Relaxed surfaces of OsIr2 (Cmcm)

Miller indices refer to the conventional cell with roughly a = 8.2 Å, b = 4.7 Å, c = 8.8 Å. A slab's termination, or an adsorbate's site, needn't be the most stable one. Unless it was free, the lattice is the bulk crystal's, which may come from another functional.

A (001) slab (16 Ir and 8 Os atoms), relaxed in r2SCAN+rVV10 with the first 12 atoms held:
24
Lattice="4.7014 0 0 2.3493 4.0723 0 0 0 29.7655" pbc="T T F"
Os 3.917 1.359 11.586
Ir 1.57 2.716 11.586
Ir 3.913 4.069 11.586
Os 0 0 13.784
Ir 2.374 1.371 13.784
Ir 4.676 2.701 13.784
Ir 3.138 0.003 15.982
Ir 5.48 1.356 15.982
Os 3.134 2.714 15.982
Os 0 0 18.18
Ir 2.374 1.371 18.18
Ir 4.676 2.701 18.18
Ir 0.781 1.335 7.232
Ir 5.504 4.063 7.232
Os 3.129 2.723 7.274
Ir 2.373 1.36 9.395
Ir 4.686 2.696 9.395
Os 2.352 4.068 9.366
Os 3.908 1.374 20.41
Ir 1.57 2.716 20.353
Ir 3.914 4.07 20.353
Os 4.687 0.025 22.476
Ir 2.378 1.347 22.536
Ir 4.695 2.686 22.536

A (310) slab (40 Ir and 20 Os atoms), relaxed in r2SCAN+rVV10:
60
Lattice="8.1446 0 0 0 8.7917 0 0 0 25.3569" pbc="T T F"
Ir 0.004 6.594 7.304
Ir 2.731 6.594 7.301
Os 5.427 6.594 7.349
Ir 1.383 0.002 8.041
Ir 1.383 4.394 8.041
Ir 6.768 4.402 8.029
Ir 6.768 8.785 8.029
Os 4.073 4.438 8.092
Os 4.073 8.75 8.092
Os 2.73 2.198 8.739
Ir 5.421 2.198 8.701
Ir 8.144 2.198 8.724
Os 1.361 6.594 9.55
Ir 4.049 6.594 9.578
Ir 6.803 6.594 9.554
Os 0.003 0.01 10.306
Ir 2.682 0.001 10.324
Ir 5.455 0.002 10.343
Os 0.003 4.386 10.306
Ir 2.682 4.395 10.324
Ir 5.455 4.394 10.343
Ir 1.342 2.198 11.078
Ir 4.074 2.198 11.084
Os 6.786 2.198 11.083
Ir 2.718 6.594 11.923
Os 5.432 6.594 11.92
Ir 8.143 6.594 11.903
Ir 1.361 0.001 12.704
Os 4.072 0 12.678
Ir 1.361 4.395 12.704
Os 4.072 4.396 12.678
Ir 6.782 4.397 12.653
Ir 6.782 8.791 12.653
Os 2.712 2.198 13.437
Ir 5.425 2.198 13.434
Ir 0 2.198 13.454
Os 1.357 6.594 14.274
Ir 4.069 6.594 14.273
Ir 6.801 6.594 14.279
Ir 2.689 4.398 15.014
Ir 5.461 4.397 15.033
Ir 2.689 8.789 15.014
Ir 5.461 8.791 15.033
Os 8.14 4.406 15.051
Os 8.14 8.782 15.051
Ir 1.34 2.198 15.803
Ir 4.094 2.198 15.779
Os 6.782 2.198 15.807
Ir 0 6.594 16.633
Os 5.413 6.594 16.618
Ir 2.722 6.594 16.656
Ir 1.376 0.007 17.328
Os 4.07 0.042 17.265
Ir 1.376 4.389 17.328
Os 4.07 4.354 17.265
Ir 6.76 4.398 17.316
Ir 6.76 8.789 17.316
Os 2.716 2.198 18.008
Ir 5.412 2.198 18.056
Ir 8.139 2.198 18.053

A (010) slab (40 Ir and 20 Os atoms), relaxed in r2SCAN+rVV10:
60
Lattice="8.1423 0 0 0 8.7917 0 0 0 25.3545" pbc="T T F"
Os 0 6.594 7.33
Ir 2.719 6.594 7.309
Ir 5.424 6.594 7.309
Ir 1.336 0.005 8.037
Ir 6.806 0.005 8.037
Ir 1.336 4.391 8.037
Ir 6.806 4.391 8.037
Os 4.071 4.459 8.074
Os 4.071 8.729 8.074
Os 0 2.198 8.729
Ir 2.715 2.198 8.703
Ir 5.428 2.198 8.703
Ir 1.344 6.594 9.568
Os 4.071 6.594 9.565
Ir 6.798 6.594 9.568
Ir 2.735 0.017 10.321
Ir 5.407 0.017 10.321
Os 0 4.4 10.322
Ir 2.735 4.378 10.321
Ir 5.407 4.378 10.321
Os 0 8.788 10.322
Ir 1.349 2.198 11.085
Os 4.071 2.198 11.068
Ir 6.794 2.198 11.085
Os 0 6.594 11.915
Ir 2.722 6.594 11.914
Ir 5.42 6.594 11.914
Ir 1.33 0 12.677
Os 4.071 0 12.677
Ir 6.812 0 12.677
Ir 1.33 4.396 12.677
Os 4.071 4.396 12.677
Ir 6.812 4.396 12.677
Os 0 2.198 13.439
Ir 2.722 2.198 13.441
Ir 5.42 2.198 13.441
Ir 1.349 6.594 14.27
Os 4.071 6.594 14.287
Ir 6.794 6.594 14.27
Os 0 0.004 15.032
Os 0 4.392 15.032
Ir 2.735 4.413 15.033
Ir 5.407 4.413 15.033
Ir 2.735 8.774 15.033
Ir 5.407 8.774 15.033
Ir 1.344 2.198 15.787
Os 4.071 2.198 15.79
Ir 6.798 2.198 15.787
Os 0 6.594 16.625
Ir 2.715 6.594 16.651
Ir 5.428 6.594 16.651
Os 4.071 0.063 17.28
Os 4.071 4.333 17.28
Ir 1.336 4.4 17.317
Ir 6.806 4.4 17.317
Ir 1.336 8.787 17.317
Ir 6.806 8.787 17.317
Os 0 2.198 18.024
Ir 2.719 2.198 18.045
Ir 5.424 2.198 18.045

A (100) slab (24 Ir and 12 Os atoms), relaxed in r2SCAN+rVV10:
36
Lattice="4.7027 0 0 0 8.7917 0 0 0 25.2275" pbc="T T F"
Ir 0 0 7.311
Ir 3.14 2.198 7.293
Ir 0 4.396 7.311
Ir 1.562 6.594 7.293
Os 2.351 0 8.482
Os 2.351 4.396 8.482
Os 0.81 2.198 8.558
Os 3.893 6.594 8.558
Ir 0 0 9.887
Ir 3.13 2.198 9.895
Ir 0 4.396 9.887
Ir 1.573 6.594 9.895
Ir 2.351 0 11.288
Ir 0.777 2.198 11.274
Ir 2.351 4.396 11.288
Ir 3.926 6.594 11.274
Os 0 0 12.614
Os 3.146 2.198 12.614
Os 0 4.396 12.614
Os 1.557 6.594 12.614
Ir 2.351 0 13.939
Ir 2.351 4.396 13.939
Ir 0.777 2.198 13.954
Ir 3.926 6.594 13.954
Ir 0 0 15.341
Ir 3.13 2.198 15.332
Ir 0 4.396 15.341
Ir 1.573 6.594 15.332
Os 2.351 0 16.745
Os 0.81 2.198 16.67
Os 2.351 4.396 16.745
Os 3.893 6.594 16.67
Ir 0 0 17.916
Ir 3.14 2.198 17.934
Ir 0 4.396 17.916
Ir 1.562 6.594 17.934
